Relaxed point defects in TiSiFeRu (F-43m)

Each is one defect in a periodic cell, named by the atoms that it adds and removes. Nearby atoms may have rearranged, and its site needn't be the most stable one. Unless it was free, the lattice is the bulk crystal's, which may come from another functional.

One interstitial Si atom (Fe16Ru16Si17Ti16, charge -2), loosely relaxed in r2SCAN:
65
Lattice="-5.8214 5.8214 -5.8214 5.8214 5.8214 -5.8214 -5.8214 -5.8214 -5.8214" pbc="T T T"
Si -5.796 5.811 -14.556
Ti -5.808 2.911 -14.549
Si -2.49 8.668 -13.616
Ru -4.373 1.47 -13.076
Fe -4.369 4.35 -13.085
Ru -1.454 4.286 -13.092
Ru -4.351 7.246 -13.066
Ti -0.033 5.852 -11.674
Si -0.039 8.743 -11.66
Si -2.917 0.057 -11.606
Si -5.841 2.913 -11.633
Ti -2.902 2.909 -11.634
Si -2.903 5.772 -11.621
Ru -4.389 -1.414 -10.16
Fe -10.214 1.143 -10.233
Ru -7.292 1.423 -10.221
Fe -4.393 1.465 -10.177
Ru -1.445 1.483 -10.168
Ru -4.392 4.359 -10.181
Fe -1.467 4.365 -10.176
Ru 1.385 4.635 -10.25
Fe -4.378 7.24 -10.181
Fe -1.442 -1.424 -10.139
Ru -1.444 7.265 -10.139
Ti 0.047 2.932 -8.776
Si -2.912 -2.898 -8.734
Ti -8.733 -0.084 -8.735
Si -5.846 -0.014 -8.736
Ti -2.913 0.039 -8.733
Ti -5.871 2.93 -8.692
Si -2.912 2.92 -8.734
Ti -2.911 5.793 -8.734
Si 0 5.852 -8.698
Fe -7.28 -4.288 -7.279
Fe -4.38 -1.431 -7.329
Ru -1.435 -1.41 -7.303
Ru -4.381 1.482 -7.297
Fe -1.429 1.463 -7.293
Fe -4.358 4.364 -7.294
Ru -1.433 4.357 -7.283
Fe -1.446 7.245 -7.289
Fe -7.247 1.136 -7.247
Fe 1.484 4.386 -7.238
Ru 4.431 4.634 -7.206
Ti -2.93 -2.892 -6.085
Si -2.909 0.057 -5.859
Ti -5.791 -5.791 -5.793
Si -5.784 -2.899 -5.807
Ti 0.003 0.002 -5.824
Ti -2.922 2.909 -5.833
Si 0.017 2.909 -5.835
Si -2.919 5.773 -5.85
Ti -0.004 5.822 -5.821
Ti 2.927 2.929 -5.559
Fe -1.487 -1.433 -4.414
Fe -4.366 1.538 -4.37
Ru -1.453 1.47 -4.388
Ru -4.37 4.29 -4.37
Fe -1.452 4.347 -4.385
Si -3.328 -2.97 -3.847
Si -0.005 0.028 -2.944
Ti -2.912 0.062 -2.911
Si -2.912 2.895 -2.912
Ti -0.015 2.91 -2.918
Ru 1.441 1.441 -1.505

One interstitial Si atom (Fe16Ru16Si17Ti16, charge +3, atomic moments summing to 0.9 μB), loosely relaxed in r2SCAN:
65
Lattice="-5.8214 5.8214 -5.8214 5.8214 5.8214 -5.8214 -5.8214 -5.8214 -5.8214" pbc="T T T"
Ru -4.395 4.384 -15.99
Fe -4.39 4.377 -13.163
Ti -2.906 2.898 -12.017
Ti -8.731 2.898 -11.672
Si -5.861 2.898 -11.717
Si -2.909 5.842 -11.715
Ti -0.012 5.795 -11.653
Ti -2.908 8.719 -11.667
Si -8.732 0.021 -11.623
Si -0.036 8.72 -11.626
Fe -4.415 1.399 -10.306
Ru -1.391 1.384 -10.3
Ru -4.433 4.417 -10.304
Fe -1.413 4.389 -10.299
Fe -7.25 -1.445 -10.177
Ru -7.265 1.462 -10.206
Fe -7.273 4.344 -10.21
Fe 1.432 7.241 -10.179
Fe -4.353 7.259 -10.21
Ru -1.473 7.251 -10.206
Si -2.928 2.892 -9.766
Ti -8.73 0.027 -8.758
Si -5.812 -0.006 -8.769
Ti -2.91 0.003 -8.759
Si -8.73 2.898 -8.759
Ti -5.806 2.898 -8.76
Ti -0.012 2.899 -8.758
Ti -2.908 5.792 -8.759
Si -0.006 5.802 -8.769
Si -2.909 8.719 -8.759
Ti -0.038 8.72 -8.759
Si -0.006 -0.006 -8.748
Si -5.812 5.802 -8.748
Si -2.891 2.897 -7.752
Fe -4.355 -1.462 -7.309
Ru -1.475 -1.455 -7.309
Ru -7.245 -1.439 -7.346
Fe -7.27 1.452 -7.31
Ru 1.447 1.462 -7.309
Ru -7.263 4.335 -7.31
Fe 1.454 4.345 -7.31
Ru 1.428 7.236 -7.348
Ru -4.344 7.251 -7.309
Fe -1.464 7.258 -7.309
Ru -4.425 1.386 -7.213
Fe -1.403 1.398 -7.22
Fe -4.408 4.391 -7.226
Ru -1.386 4.417 -7.207
Si -5.782 -2.924 -5.891
Ti -0.013 0.002 -5.865
Ti -5.806 5.795 -5.865
Si 2.914 5.775 -5.894
Si -2.909 -0.046 -5.802
Si 0.042 2.896 -5.801
Ti 0.016 5.823 -5.831
Ti -2.912 2.898 -5.501
Fe -4.369 -4.369 -4.387
Ru -4.376 -1.486 -4.384
Ru 1.477 4.366 -4.384
Fe 4.356 4.358 -4.389
Ru -1.424 1.414 -4.346
Ti -2.909 -0.051 -2.937
Si -2.909 2.898 -2.938
Ti 0.041 2.898 -2.937
Fe -1.428 1.418 -1.519

Ti in place of one Fe atom (Fe15Ru16Si16Ti17, charge -2, atomic moments summing to 1.8 μB), loosely relaxed in r2SCAN:
64
Lattice="-5.8214 5.8214 -5.8214 5.8214 5.8214 -5.8214 -5.8214 -5.8214 -5.8214" pbc="T T T"
Si -5.837 5.791 -14.527
Ti -2.909 5.8 -14.537
Fe -4.372 4.349 -13.086
Fe -1.448 7.283 -13.088
Ti -5.828 0.004 -11.642
Si -2.909 0.008 -11.64
Si -5.823 2.903 -11.64
Ti -2.907 2.906 -11.642
Si -2.912 5.822 -11.639
Ti -10.186 1.453 -10.198
Ru -7.266 1.46 -10.179
Fe -4.366 1.452 -10.199
Ru -1.466 1.458 -10.18
Ru -4.367 4.364 -10.191
Fe -1.465 4.38 -10.2
Ru 1.455 4.407 -10.184
Ru -1.456 7.278 -10.19
Ru 1.453 10.144 -10.183
Fe -1.462 10.174 -10.186
Si -5.822 0.006 -8.743
Ti -2.909 0.004 -8.739
Ti -5.823 2.907 -8.738
Si -2.912 2.904 -8.742
Ti -0.004 2.931 -8.714
Si 2.926 2.941 -8.704
Ti -2.913 5.82 -8.742
Si -0.002 5.827 -8.735
Ti 0 8.724 -8.732
Ru -7.274 -1.453 -7.277
Ru -1.454 -1.452 -7.276
Fe -4.372 -1.438 -7.3
Fe -1.466 1.448 -7.266
Ru -4.367 1.455 -7.28
Fe -4.36 4.346 -7.302
Ru -1.462 4.365 -7.279
Fe 1.461 4.381 -7.265
Ru 4.362 4.365 -7.277
Fe -1.446 7.272 -7.299
Ru 1.455 7.276 -7.277
Ru 1.455 1.457 -7.237
Si -5.835 -2.885 -5.855
Si -2.899 5.796 -5.854
Ti -2.909 -2.895 -5.848
Ti -5.819 0.005 -5.824
Si -2.913 0.006 -5.824
Ti 0.001 0 -5.817
Si -5.82 2.903 -5.825
Ti -2.914 2.906 -5.824
Si -0.002 2.911 -5.818
Ti 2.909 2.912 -5.817
Ti -5.822 5.804 -5.847
Fe -1.449 -1.443 -4.364
Fe -4.367 1.454 -4.369
Ru -1.456 1.454 -4.368
Fe 1.454 1.455 -4.372
Fe -1.446 4.351 -4.377
Ru 1.456 4.369 -4.37
Ti -2.912 0.008 -2.912
Si -0.001 -0.002 -2.923
Si -2.91 2.903 -2.913
Ti 0 2.913 -2.922
Si 2.913 2.912 -2.923
Fe -1.465 1.459 -1.476
Ru 1.454 1.458 -1.509

Ti in place of one Fe atom (Fe15Ru16Si16Ti17, charge -1, atomic moments summing to 2.7 μB), loosely relaxed in r2SCAN:
64
Lattice="-5.8214 5.8214 -5.8214 5.8214 5.8214 -5.8214 -5.8214 -5.8214 -5.8214" pbc="T T T"
Ru -7.272 4.369 -13.102
Fe -4.371 4.356 -13.093
Si -2.919 0.002 -11.644
Si -5.814 2.908 -11.644
Ti -2.916 2.91 -11.646
Si -2.913 5.823 -11.64
Ru -7.246 1.456 -10.189
Fe -4.366 1.455 -10.192
Ru -1.487 1.456 -10.19
Ru -4.367 4.367 -10.189
Fe -1.468 4.378 -10.197
Ru -1.456 7.277 -10.189
Ti -8.713 -0.02 -8.715
Si -5.815 0.003 -8.739
Ti -2.915 -0.001 -8.735
Si -0.032 -0.029 -8.707
Ti -5.818 2.911 -8.736
Si -2.918 2.907 -8.739
Ti -0.021 2.931 -8.714
Ti -2.914 5.824 -8.74
Si 0.001 5.828 -8.738
Ti 0.002 8.727 -8.738
Ru -7.275 -1.456 -7.278
Fe -4.371 -1.446 -7.292
Fe -7.267 1.46 -7.27
Ru -4.367 1.455 -7.278
Fe -1.467 1.45 -7.269
Ru 1.455 1.456 -7.252
Fe -4.363 4.355 -7.292
Ru -1.458 4.367 -7.278
Fe 1.458 4.376 -7.271
Fe -1.445 7.272 -7.293
Ru 1.455 7.277 -7.279
Si -5.854 -2.881 -5.854
Si -2.879 5.791 -5.855
Ti -2.891 -2.89 -5.845
Ti -5.82 0.005 -5.823
Si -2.912 0.006 -5.823
Ti 0.002 0.002 -5.82
Si -5.821 2.904 -5.823
Ti -2.914 2.906 -5.822
Si 0.001 2.908 -5.818
Ti 2.908 2.908 -5.82
Ti 0.003 5.822 -5.824
Ti -4.368 -4.366 -4.37
Ru -4.367 -1.429 -4.368
Fe -1.445 -1.444 -4.365
Fe -4.367 1.455 -4.371
Ru -1.456 1.455 -4.368
Fe 1.455 1.455 -4.37
Ru -4.367 4.34 -4.368
Fe -1.445 4.353 -4.375
Ru 1.455 4.366 -4.368
Fe 4.354 4.353 -4.366
Si -2.88 -2.881 -2.885
Ti -2.914 0.005 -2.916
Si 0.001 0.002 -2.92
Si -2.913 2.904 -2.917
Ti 0.002 2.908 -2.919
Si 2.909 2.908 -2.92
Ru -1.46 -1.457 -1.459
Fe -1.467 1.459 -1.472
Ru 1.454 1.456 -1.48
Ti -0.021 -0.021 -0.023

Fe in place of one Ru atom (Fe17Ru15Si16Ti16, charge -1, atomic moments summing to 1.2 μB), loosely relaxed in r2SCAN:
64
Lattice="-5.8214 5.8214 -5.8214 5.8214 5.8214 -5.8214 -5.8214 -5.8214 -5.8214" pbc="T T T"
Fe -4.362 4.367 -13.103
Si -0.037 8.768 -11.668
Si -8.739 0.003 -11.644
Ti -5.818 0.004 -11.643
Si -5.825 2.914 -11.643
Ti -2.914 2.908 -11.645
Si -2.914 5.829 -11.645
Fe -1.456 -1.455 -10.184
Ru -7.279 1.452 -10.187
Fe -4.371 1.461 -10.189
Ru -1.457 1.46 -10.194
Ru -4.364 4.367 -10.188
Fe -1.455 4.366 -10.192
Ru 1.453 4.366 -10.188
Ru -1.454 7.274 -10.194
Ti -8.735 0.003 -8.738
Si -5.818 0.007 -8.738
Ti -2.908 -0.002 -8.736
Si -0.003 -0.002 -8.74
Si -8.695 2.947 -8.715
Si -2.918 2.909 -8.739
Ti 0.003 2.908 -8.739
Ti -5.865 2.953 -8.709
Ti -2.914 5.825 -8.739
Si 0.007 5.825 -8.739
Ti -0.004 8.736 -8.736
Ru -7.277 -1.455 -7.279
Fe -4.37 -1.455 -7.282
Ru -1.455 -1.454 -7.281
Fe -7.277 1.466 -7.281
Ru -4.373 1.463 -7.276
Fe -1.455 1.461 -7.282
Ru 1.462 1.463 -7.283
Fe -4.382 4.366 -7.281
Ru -1.455 4.367 -7.279
Fe 1.471 4.367 -7.281
Fe -1.456 7.272 -7.282
Ru 1.462 7.271 -7.277
Ti 2.954 2.953 -5.851
Ti 5.778 5.781 -5.851
Si -5.818 -2.917 -5.824
Ti -2.907 -2.907 -5.826
Ti -5.818 0.004 -5.824
Si -2.908 -0.002 -5.822
Ti -0.004 -0.003 -5.826
Ti -2.914 2.908 -5.822
Si 0.007 2.908 -5.823
Si 2.947 5.787 -5.846
Fe -4.371 -4.371 -4.373
Fe -1.456 -1.455 -4.38
Fe -4.361 1.45 -4.368
Ru -1.454 1.46 -4.366
Fe 1.46 1.461 -4.373
Ru -4.365 4.366 -4.371
Fe -1.456 4.366 -4.372
Ru 1.453 4.367 -4.372
Ti -2.867 -0.041 -2.888
Si -0.037 -0.034 -2.895
Si -2.914 2.905 -2.917
Ti 0.003 2.908 -2.917
Si 2.914 2.914 -2.918
Fe -1.455 -1.454 -1.456
Fe -1.455 1.445 -1.46
Ru 1.449 1.45 -1.462

Fe in place of one Si atom (Fe17Ru16Si15Ti16, charge +2, atomic moments summing to 2.2 μB), relaxed in r2SCAN:
64
Lattice="-5.8214 5.8214 -5.8214 5.8214 5.8214 -5.8214 -5.8214 -5.8214 -5.8214" pbc="T T T"
Ti -2.92 5.809 -14.556
Ru -4.375 1.459 -13.1
Fe -1.462 1.458 -13.097
Fe -4.379 4.363 -13.097
Ru -1.466 4.363 -13.1
Ti -0.011 0.002 -11.642
Si -5.832 2.908 -11.644
Ti -2.921 2.911 -11.646
Si -0.01 2.913 -11.643
Si -2.924 5.823 -11.647
Ti -0.01 5.824 -11.647
Si -0.011 8.736 -11.647
Ru -4.375 -1.456 -10.186
Fe -1.462 -1.452 -10.188
Ru -7.277 1.45 -10.195
Fe -4.376 1.451 -10.195
Ru -1.469 1.455 -10.189
Fe 1.449 1.466 -10.179
Ru -4.373 4.367 -10.19
Fe -1.465 4.37 -10.194
Ru 1.435 4.372 -10.195
Ru -1.467 7.278 -10.185
Fe 1.442 7.28 -10.195
Ru 1.445 10.185 -10.188
Si -5.832 0.001 -8.737
Ti -2.921 -0.001 -8.734
Si -0.01 0.002 -8.731
Ti -5.814 2.909 -8.735
Si -2.921 2.911 -8.734
Ti -0.028 2.912 -8.734
Fe 2.901 2.911 -8.732
Ti -2.921 5.822 -8.734
Si -0.01 5.819 -8.738
Ti 2.899 5.833 -8.734
Ti -0.01 8.732 -8.734
Si 2.9 8.732 -8.734
Fe -4.38 -1.451 -7.283
Ru -1.466 -1.456 -7.28
Fe -7.289 1.465 -7.29
Ru -4.373 1.454 -7.277
Fe -1.465 1.451 -7.276
Ru 1.436 1.45 -7.274
Fe -4.376 4.369 -7.276
Ru -1.469 4.368 -7.276
Fe 1.447 4.356 -7.29
Ru 4.365 4.371 -7.274
Fe -1.462 7.272 -7.283
Ti -2.921 -2.911 -5.835
Si -2.923 -0.001 -5.823
Ti -0.01 -0.002 -5.821
Ti -2.921 2.911 -5.822
Si -0.01 2.907 -5.826
Ti 2.9 2.91 -5.812
Si -2.92 5.822 -5.823
Ti -0.01 5.819 -5.825
Si 2.904 5.82 -5.825
Fe -1.468 -1.467 -4.358
Ru -1.466 1.458 -4.366
Fe 1.442 1.451 -4.366
Fe -1.462 4.362 -4.373
Si -0.011 -0.002 -2.91
Ti -0.011 2.911 -2.913
Si 2.9 2.911 -2.913
Ru 1.445 1.456 -1.459

Fe in place of one Si atom (Fe17Ru16Si15Ti16, charge -2, atomic moments summing to 4.1 μB), loosely relaxed in r2SCAN:
64
Lattice="-5.8214 5.8214 -5.8214 5.8214 5.8214 -5.8214 -5.8214 -5.8214 -5.8214" pbc="T T T"
Ti -2.92 5.859 -14.556
Ru -4.374 1.46 -13.101
Fe -1.466 1.462 -13.102
Fe -4.375 4.359 -13.102
Ru -1.468 4.362 -13.101
Si -8.742 0.002 -11.643
Ti -0.007 0.003 -11.641
Si -5.83 2.911 -11.647
Ti -2.921 2.911 -11.646
Si -0.012 2.91 -11.647
Si -2.921 5.824 -11.648
Ti -0.014 5.825 -11.649
Si -0.008 8.73 -11.643
Ru -4.374 -1.458 -10.184
Fe -1.465 -1.456 -10.183
Ru -7.246 1.428 -10.216
Fe 1.418 1.437 -10.209
Fe -4.366 1.454 -10.192
Ru -1.474 1.455 -10.189
Ru -4.368 4.367 -10.189
Fe -1.475 4.367 -10.192
Ru 1.405 4.394 -10.215
Ru -1.468 7.28 -10.184
Fe 1.446 7.284 -10.191
Ru 1.447 10.184 -10.186
Si -5.83 -0.003 -8.734
Ti -2.921 -0.002 -8.734
Si -0.012 -0.002 -8.735
Ti -5.831 2.91 -8.735
Si -2.921 2.911 -8.734
Ti -0.011 2.911 -8.734
Fe 2.901 2.911 -8.734
Ti -2.921 5.823 -8.734
Si -0.013 5.824 -8.733
Ti 2.9 5.784 -8.734
Ti -0.01 8.732 -8.734
Si 2.9 8.732 -8.735
Fe -4.375 -1.457 -7.287
Ru -1.468 -1.457 -7.282
Fe -7.258 1.435 -7.261
Ru 1.406 1.43 -7.251
Ru -4.368 1.455 -7.277
Fe -1.475 1.454 -7.279
Ru -7.248 4.392 -7.252
Fe -4.367 4.367 -7.279
Ru -1.474 4.367 -7.277
Fe 1.416 4.386 -7.26
Fe -1.467 7.277 -7.288
Ti 2.9 2.911 -5.86
Ti -2.921 -2.911 -5.786
Si -2.921 -0.003 -5.822
Ti -0.014 -0.003 -5.82
Ti -2.921 2.911 -5.822
Si -0.013 2.912 -5.822
Ti -0.007 5.817 -5.828
Si 2.9 5.819 -5.826
Fe -1.438 -1.438 -4.388
Ru -1.468 1.459 -4.364
Fe 1.445 1.455 -4.362
Fe -1.466 4.358 -4.369
Si -0.009 0.002 -2.914
Ti -0.011 2.91 -2.913
Si 2.9 2.91 -2.913
Ru 1.447 1.458 -1.46

Fe in place of one Si atom (Fe17Ru16Si15Ti16, charge +1, atomic moments summing to 3.3 μB), relaxed in r2SCAN:
64
Lattice="-5.8214 5.8214 -5.8214 5.8214 5.8214 -5.8214 -5.8214 -5.8214 -5.8214" pbc="T T T"
Ti -2.923 5.811 -14.556
Ru -4.376 1.46 -13.099
Fe -1.462 1.46 -13.099
Fe -4.38 4.36 -13.098
Ru -1.466 4.363 -13.099
Fe -1.468 7.276 -13.102
Si -0.011 8.735 -11.65
Si -2.92 0.002 -11.643
Si -5.832 2.909 -11.64
Ti -2.921 2.911 -11.644
Si -0.01 2.912 -11.641
Si -2.921 5.819 -11.643
Ti -0.011 5.822 -11.646
Ru -4.377 -1.455 -10.183
Fe -1.462 -1.453 -10.186
Ru -7.281 1.443 -10.201
Fe -4.375 1.453 -10.194
Ru -1.47 1.456 -10.187
Fe 1.446 1.453 -10.193
Ru -4.373 4.367 -10.187
Fe -1.467 4.367 -10.194
Ru 1.439 4.38 -10.201
Ru -1.465 7.278 -10.182
Fe 1.442 7.28 -10.195
Ru 1.444 10.182 -10.187
Si -5.833 0.005 -8.737
Ti -2.921 0.001 -8.734
Si -0.01 0.004 -8.732
Ti -5.825 2.911 -8.734
Si -2.921 2.911 -8.734
Ti -0.017 2.91 -8.734
Fe 2.901 2.911 -8.734
Ti -2.921 5.821 -8.734
Si -0.009 5.816 -8.737
Ti 2.902 5.831 -8.734
Ti -0.011 8.732 -8.734
Si 2.9 8.732 -8.735
Fe -4.38 -1.452 -7.285
Ru -1.465 -1.455 -7.281
Ru 1.438 1.441 -7.263
Ru -4.373 1.456 -7.277
Fe -1.468 1.453 -7.28
Fe -4.374 4.367 -7.28
Ru -1.468 4.366 -7.277
Fe 1.448 4.365 -7.281
Ru 4.363 4.381 -7.262
Fe -1.462 7.272 -7.285
Ti -2.921 -2.911 -5.833
Si -2.92 0.002 -5.826
Ti -0.01 -0.001 -5.823
Ti -2.921 2.911 -5.824
Si -0.009 2.908 -5.829
Ti 2.901 2.911 -5.814
Si -2.922 5.819 -5.826
Ti -0.01 5.82 -5.825
Ti 5.81 5.822 -5.823
Fe -1.466 -1.455 -4.371
Ru -1.465 1.462 -4.366
Fe 1.442 1.452 -4.365
Fe -1.462 4.362 -4.374
Si -0.011 -0.005 -2.911
Ti -0.01 2.911 -2.913
Si 2.9 2.91 -2.913
Ru 1.445 1.456 -1.46

Fe in place of one Si atom (Fe17Ru16Si15Ti16, charge -1, atomic moments summing to 3.2 μB), loosely relaxed in r2SCAN:
64
Lattice="-5.8214 5.8214 -5.8214 5.8214 5.8214 -5.8214 -5.8214 -5.8214 -5.8214" pbc="T T T"
Ti -2.92 5.86 -14.558
Fe -1.467 1.461 -13.101
Fe -4.377 4.361 -13.102
Ru -1.466 4.364 -13.103
Fe -1.445 7.264 -13.084
Ti -0.008 0.003 -11.641
Si -5.828 2.91 -11.647
Ti -2.921 2.911 -11.647
Si -0.014 2.91 -11.646
Si -2.922 5.822 -11.647
Ti -0.014 5.825 -11.649
Si -0.007 8.732 -11.644
Ru -4.373 -1.457 -10.183
Fe -1.466 -1.454 -10.183
Ru -7.248 1.431 -10.219
Fe 1.42 1.442 -10.21
Fe -4.369 1.453 -10.192
Ru -1.472 1.456 -10.188
Ru -4.368 4.367 -10.188
Fe -1.475 4.368 -10.193
Ru 1.413 4.388 -10.215
Ru -1.466 7.28 -10.185
Fe 1.444 7.282 -10.19
Ru 1.448 10.185 -10.186
Si -5.832 0 -8.736
Ti -2.921 -0.002 -8.733
Si -0.01 0.002 -8.734
Ti -5.829 2.91 -8.735
Si -2.921 2.911 -8.734
Ti -0.012 2.911 -8.734
Fe 2.901 2.911 -8.734
Ti -2.921 5.824 -8.735
Si -0.011 5.821 -8.734
Ti 2.9 5.783 -8.732
Ti -0.011 8.732 -8.734
Si 2.9 8.732 -8.735
Fe -4.378 -1.456 -7.286
Ru -1.465 -1.457 -7.281
Ru 1.414 1.436 -7.251
Ru -4.368 1.455 -7.277
Fe -1.475 1.453 -7.279
Fe -4.369 4.367 -7.279
Ru -1.472 4.367 -7.278
Fe 1.418 4.381 -7.26
Fe -1.467 7.275 -7.288
Ru 1.449 7.281 -7.28
Ru -7.25 4.388 -7.249
Ti -2.92 -2.913 -5.797
Si -2.922 -0.001 -5.822
Ti -0.013 -0.003 -5.82
Ti -2.921 2.91 -5.821
Si -0.015 2.911 -5.823
Ti 2.901 2.913 -5.849
Si -2.921 5.821 -5.823
Ti -0.007 5.817 -5.827
Si 2.9 5.821 -5.825
Fe -1.445 -1.445 -4.386
Ru -1.467 1.457 -4.363
Fe 1.443 1.454 -4.363
Fe -1.467 4.358 -4.369
Si -0.01 -0.002 -2.912
Ti -0.01 2.91 -2.913
Si 2.9 2.91 -2.913
Ru 1.447 1.457 -1.461

Fe in place of one Si atom (Fe17Ru16Si15Ti16, charge -3, atomic moments summing to 3.2 μB), loosely relaxed in r2SCAN:
64
Lattice="-5.8214 5.8214 -5.8214 5.8214 5.8214 -5.8214 -5.8214 -5.8214 -5.8214" pbc="T T T"
Ti -2.92 5.873 -14.556
Ru -4.373 1.463 -13.102
Fe -1.466 1.465 -13.101
Fe -4.375 4.355 -13.101
Ru -1.469 4.359 -13.102
Fe -1.431 7.238 -13.064
Ti -0.016 5.828 -11.652
Si -2.922 0.002 -11.643
Ti -0.005 0.007 -11.638
Si -5.831 2.911 -11.647
Ti -2.921 2.911 -11.643
Si -0.012 2.91 -11.646
Si -2.92 5.819 -11.643
Si -0.009 8.731 -11.644
Ru -4.373 -1.458 -10.181
Fe -1.465 -1.455 -10.179
Ru -7.244 1.41 -10.233
Fe 1.412 1.418 -10.228
Fe -4.368 1.455 -10.19
Ru -1.469 1.46 -10.184
Ru -4.373 4.362 -10.184
Fe -1.474 4.365 -10.19
Ru 1.403 4.411 -10.233
Ru -1.469 7.28 -10.181
Fe 1.445 7.288 -10.191
Ru 1.448 10.182 -10.186
Si -5.83 -0.002 -8.734
Ti -2.921 0.002 -8.734
Si -0.011 -0.001 -8.735
Ti -5.888 2.91 -8.734
Si -2.921 2.91 -8.734
Ti 0.047 2.911 -8.734
Fe 2.901 2.911 -8.733
Ti -2.921 5.819 -8.734
Si -0.012 5.823 -8.734
Ti 2.9 5.77 -8.734
Ti -0.01 8.732 -8.734
Si 2.9 8.732 -8.735
Fe -4.375 -1.456 -7.291
Ru -1.468 -1.457 -7.284
Ru -4.372 1.46 -7.282
Fe -1.473 1.455 -7.281
Fe -4.369 4.365 -7.28
Ru -1.47 4.362 -7.282
Fe -1.467 7.276 -7.292
Ru 1.404 1.411 -7.233
Fe 1.411 4.403 -7.243
Ru 4.397 4.41 -7.233
Ti 2.9 2.911 -5.875
Ti -2.921 -2.911 -5.772
Si -2.92 0.002 -5.826
Ti -0.016 -0.007 -5.817
Ti -2.921 2.911 -5.826
Si -0.012 2.911 -5.823
Si -2.921 5.819 -5.826
Ti -0.004 5.814 -5.831
Fe -1.432 -1.419 -4.407
Ru -1.469 1.462 -4.364
Fe 1.445 1.454 -4.358
Fe -1.466 4.354 -4.37
Si -0.009 0.001 -2.914
Ti -0.011 2.91 -2.913
Si 2.9 2.91 -2.913
Ru 1.447 1.458 -1.462

Ru in place of one Si atom (Fe16Ru17Si15Ti16, charge +4), relaxed in r2SCAN:
64
Lattice="-5.8214 5.8214 -5.8214 5.8214 5.8214 -5.8214 -5.8214 -5.8214 -5.8214" pbc="T T T"
Ru -4.377 4.375 -16.006
Ti -2.922 5.773 -14.556
Fe -4.384 4.369 -13.097
Ru -1.471 4.374 -13.103
Si -5.823 2.903 -11.654
Si -0.023 2.918 -11.654
Ti -0.016 5.828 -11.653
Si -2.914 0.01 -11.635
Ti -0.007 0.009 -11.635
Ti -2.923 2.911 -11.646
Si -2.929 5.812 -11.636
Si -0.002 8.741 -11.636
Ru -7.279 1.447 -10.198
Fe -4.39 1.449 -10.196
Ru -1.459 1.456 -10.188
Fe 1.466 1.484 -10.161
Ru -4.386 4.367 -10.188
Fe -1.456 4.372 -10.196
Ru 1.435 4.372 -10.197
Ru -1.47 7.281 -10.196
Fe 1.438 7.27 -10.193
Si -5.824 -0.009 -8.743
Ti -2.923 -0.001 -8.734
Si -0.022 -0.009 -8.726
Ti -5.779 2.909 -8.736
Si -2.923 2.911 -8.734
Ti -0.066 2.912 -8.734
Ru 2.899 2.915 -8.726
Ti -2.923 5.822 -8.734
Si -0.023 5.83 -8.744
Ti 2.898 5.873 -8.735
Ti -0.013 8.731 -8.733
Si 2.898 8.733 -8.735
Ru -4.376 -4.362 -7.269
Fe -4.384 -1.452 -7.277
Ru -1.471 -1.459 -7.269
Fe -1.456 1.45 -7.274
Ru 1.435 1.448 -7.273
Fe -7.311 1.486 -7.314
Ru -4.386 1.456 -7.277
Fe 1.466 4.331 -7.315
Fe -4.389 4.372 -7.274
Ru -1.459 4.367 -7.277
Ru 4.363 4.373 -7.273
Fe -1.461 7.273 -7.277
Ru 1.446 7.268 -7.281
Fe 4.36 7.27 -7.276
Ti -2.922 -2.911 -5.87
Si -2.928 0.009 -5.833
Ti -0.016 -0.009 -5.815
Ti -2.923 2.911 -5.823
Si -0.023 2.901 -5.815
Ti 2.898 2.91 -5.77
Si -2.918 5.812 -5.833
Ti -0.01 5.814 -5.831
Ru -1.469 1.447 -4.364
Fe 1.438 1.452 -4.376
Fe -1.462 4.37 -4.372
Ru 1.446 4.363 -4.376
Fe 4.36 4.369 -4.376
Fe -1.489 -1.488 -4.338
Si -0.002 0.009 -2.904
Ti -0.013 2.911 -2.913
Si 2.898 2.91 -2.911

Ru in place of one Si atom (Fe16Ru17Si15Ti16, charge -2, atomic moments summing to 4.2 μB), relaxed in r2SCAN:
64
Lattice="-5.8214 5.8214 -5.8214 5.8214 5.8214 -5.8214 -5.8214 -5.8214 -5.8214" pbc="T T T"
Ru -4.37 4.365 -16.002
Ti -2.922 5.877 -14.555
Fe -1.466 1.462 -13.1
Fe -4.379 4.359 -13.1
Ru -1.475 4.364 -13.106
Fe -1.426 7.256 -13.066
Ru -1.413 10.218 -13.048
Si -5.821 2.911 -11.659
Si -0.024 2.91 -11.658
Ti -0.02 5.83 -11.653
Si -2.92 0.002 -11.641
Ti -0.006 0.007 -11.637
Ti -2.923 2.911 -11.647
Si -2.926 5.819 -11.641
Si 0 8.73 -11.632
Ru -4.372 -1.46 -10.178
Fe -1.462 -1.451 -10.178
Ru -7.231 1.421 -10.24
Fe 1.403 1.437 -10.229
Fe -4.366 1.451 -10.194
Ru -1.478 1.459 -10.185
Fe -7.248 4.383 -10.23
Ru -4.368 4.363 -10.185
Fe -1.479 4.369 -10.194
Ru 1.386 4.401 -10.239
Ru -1.474 7.282 -10.178
Fe 1.442 7.285 -10.193
Si -5.827 -0.008 -8.738
Ti -2.922 0 -8.734
Si -0.018 -0.007 -8.73
Ti -5.828 2.91 -8.734
Si -2.923 2.911 -8.734
Ti -0.017 2.912 -8.733
Ru 2.898 2.911 -8.735
Ti -2.924 5.821 -8.734
Si -0.019 5.829 -8.737
Ti 2.899 5.766 -8.734
Ti -0.008 8.732 -8.734
Si 2.899 8.732 -8.734
Fe -4.383 -1.452 -7.292
Ru -1.473 -1.459 -7.288
Ru -4.367 1.459 -7.281
Fe -1.479 1.452 -7.277
Fe -4.367 4.368 -7.278
Ru -1.479 4.363 -7.281
Fe -1.462 7.272 -7.293
Ru 1.452 7.28 -7.285
Ru 1.389 1.425 -7.226
Fe 1.401 4.386 -7.244
Ti -2.922 -2.911 -5.806
Si -2.927 0.003 -5.828
Ti -0.018 -0.007 -5.815
Ti -2.923 2.911 -5.821
Si -0.024 2.913 -5.81
Ti 2.898 2.911 -5.84
Si -2.918 5.818 -5.828
Ti -0.004 5.812 -5.833
Ru -1.476 1.458 -4.36
Fe 1.438 1.45 -4.356
Fe -1.466 4.357 -4.371
Si -0.006 0.007 -2.91
Ti -0.016 2.91 -2.913
Si 2.898 2.911 -2.912
Ru 1.448 1.461 -1.466
